Relaxed structures: Im-3m Ta(100) on Pmn21 Ag3PS4(110)

6 cells of Ta(100) on 1 of Ag3PS4(110), with [001] along [001]; the film is strained by +3.2% and −1.5% in the plane and −1.0% along its normal. The learned potential PET-MAD placed the film on the substrate, for up to three pairs of terminations. DFT then relaxed up to 6 Å on each side of the interface, with the rest of the substrate held and the rest of the film rigid, and the same atoms of each slab alone.

The interface (Ag30P10S40Ta42), relaxed in r2SCAN+rVV10:
122
Lattice="6.4887 0 0 0 10.2028 0 0 0 48" pbc="T T F"
S 2.796 2.796 6.626
S 5.881 5.704 7.13
Ag 0.504 3.482 7.223
Ag 3.563 4.923 7.633
S 2.809 9.901 7.653
S 5.54 1.504 7.941
P 3.485 1.573 8.115
Ag 0.564 9.786 8.636
P 0.024 6.141 9.023
S 2.07 6.284 9.081
S 5.683 7.964 9.522
Ag 3.175 8.554 9.682
S 2.875 2.144 10.031
Ag 0.364 2.407 10.008
S 5.83 4.733 10.374
Ag 3.256 4.637 10.657
Ag 6.468 8.892 11.719
Ag 3.581 0.639 12.08
S 6.021 1.161 12.125
S 2.545 8.57 12.074
Ag 0.337 5.295 12.571
S 2.776 5.39 13.087
S 5.451 7.331 13.44
P 3.411 7.319 13.453
P 0.167 1.714 14.009
S 2.207 1.702 14.022
S 6.021 3.643 14.375
Ag 3.581 3.738 14.891
S 2.776 7.871 15.337
S 5.789 0.463 15.388
Ag 0.337 8.394 15.382
Ag 3.223 0.141 15.743
Ag 6.468 4.287 16.796
S 2.545 3.965 17.151
Ag 3.581 6.236 17.157
S 6.021 6.759 17.202
Ag 0.337 0.69 17.648
S 2.776 0.785 18.164
P 3.411 2.714 18.53
S 5.451 2.725 18.517
P 0.167 7.311 19.086
S 2.207 7.3 19.099
S 6.021 9.24 19.453
Ag 3.581 9.335 19.968
S 2.776 3.266 20.415
Ag 0.337 3.789 20.459
S 5.789 6.06 20.465
Ag 3.223 5.738 20.82
Ag 6.468 9.884 21.873
Ag 3.581 1.631 22.235
S 2.545 9.562 22.229
S 6.021 2.154 22.279
Ag 0.337 6.287 22.725
S 2.776 6.382 23.241
P 3.411 8.311 23.608
S 5.451 8.323 23.595
P 0.167 2.706 24.163
S 2.207 2.694 24.176
S 6.021 4.635 24.53
Ag 3.581 4.73 25.045
S 5.789 1.455 25.542
S 2.776 8.864 25.492
Ag 0.337 9.386 25.536
Ag 3.114 1.166 26.031
Ag 6.379 5.269 26.897
Ag 3.605 6.941 27.006
S 5.968 7.737 27.221
S 2.387 4.801 27.253
Ag 0.427 0.835 27.935
S 2.835 1.758 28.513
P 3.161 3.887 28.938
S 5.366 4.237 28.91
P 6.259 8.86 28.969
S 2.84 8.162 29.157
Ag 0.893 2.731 30.122
Ag 4.307 6.31 30.084
Ag 4.298 9.97 30.052
S 0.995 6.19 30.811
S 1.065 9.831 30.999
S 4.273 2.738 31.174
Ta 2.631 7.991 31.547
Ta 5.987 8.058 31.561
Ta 2.611 4.535 31.717
Ta 5.85 4.565 31.69
Ta 5.873 1.097 31.979
Ta 2.616 1.162 31.974
Ta 4.252 6.254 33.251
Ta 1.002 2.899 33.415
Ta 0.999 6.267 33.403
Ta 4.254 9.625 33.384
Ta 1.02 9.615 33.544
Ta 4.252 2.895 33.624
Ta 2.616 4.603 35.042
Ta 5.877 4.603 35.045
Ta 2.652 7.928 35.017
Ta 5.86 7.929 35.026
Ta 2.623 1.149 35.096
Ta 5.88 1.147 35.095
Ta 1.008 2.862 36.695
Ta 4.252 2.862 36.695
Ta 1.008 6.263 36.695
Ta 4.252 6.263 36.695
Ta 1.008 9.663 36.695
Ta 4.252 9.663 36.695
Ta 2.629 1.16 38.349
Ta 5.874 1.16 38.349
Ta 2.629 4.561 38.349
Ta 5.874 4.561 38.349
Ta 2.629 7.962 38.349
Ta 5.874 7.962 38.349
Ta 1.004 2.859 40.009
Ta 4.249 2.859 40.009
Ta 1.004 6.26 40.009
Ta 4.249 6.26 40.009
Ta 1.004 9.661 40.009
Ta 4.249 9.661 40.009
Ta 2.625 1.16 41.429
Ta 5.869 1.16 41.429
Ta 2.625 4.561 41.429
Ta 5.869 4.561 41.429
Ta 2.625 7.962 41.429
Ta 5.869 7.962 41.429

The strained slab of Im-3m Ta(100) alone (Ta42), relaxed in r2SCAN+rVV10:
42
Lattice="6.4887 0 0 0 10.2028 0 0 0 23.04" pbc="T T F"
Ta 2.643 1.154 6.803
Ta 5.889 1.154 6.803
Ta 2.642 4.555 6.804
Ta 5.889 4.555 6.804
Ta 2.643 7.958 6.803
Ta 5.888 7.958 6.803
Ta 1.022 2.855 8.219
Ta 4.266 2.855 8.218
Ta 1.022 6.256 8.218
Ta 4.266 6.256 8.217
Ta 1.022 9.657 8.219
Ta 4.266 9.657 8.219
Ta 2.646 4.556 9.85
Ta 5.889 4.556 9.85
Ta 2.646 7.956 9.85
Ta 5.889 7.956 9.85
Ta 2.646 1.155 9.851
Ta 5.889 1.155 9.851
Ta 1.024 2.855 11.519
Ta 4.268 2.855 11.519
Ta 1.024 6.256 11.519
Ta 4.268 6.256 11.519
Ta 1.024 9.657 11.519
Ta 4.268 9.657 11.519
Ta 2.646 1.153 13.172
Ta 5.89 1.153 13.172
Ta 2.646 4.554 13.172
Ta 5.89 4.554 13.172
Ta 2.646 7.955 13.172
Ta 5.89 7.955 13.172
Ta 1.021 2.853 14.833
Ta 4.265 2.853 14.833
Ta 1.021 6.254 14.833
Ta 4.265 6.254 14.833
Ta 1.021 9.654 14.833
Ta 4.265 9.654 14.833
Ta 2.641 1.153 16.253
Ta 5.885 1.153 16.253
Ta 2.641 4.554 16.253
Ta 5.885 4.554 16.253
Ta 2.641 7.955 16.253
Ta 5.885 7.955 16.253
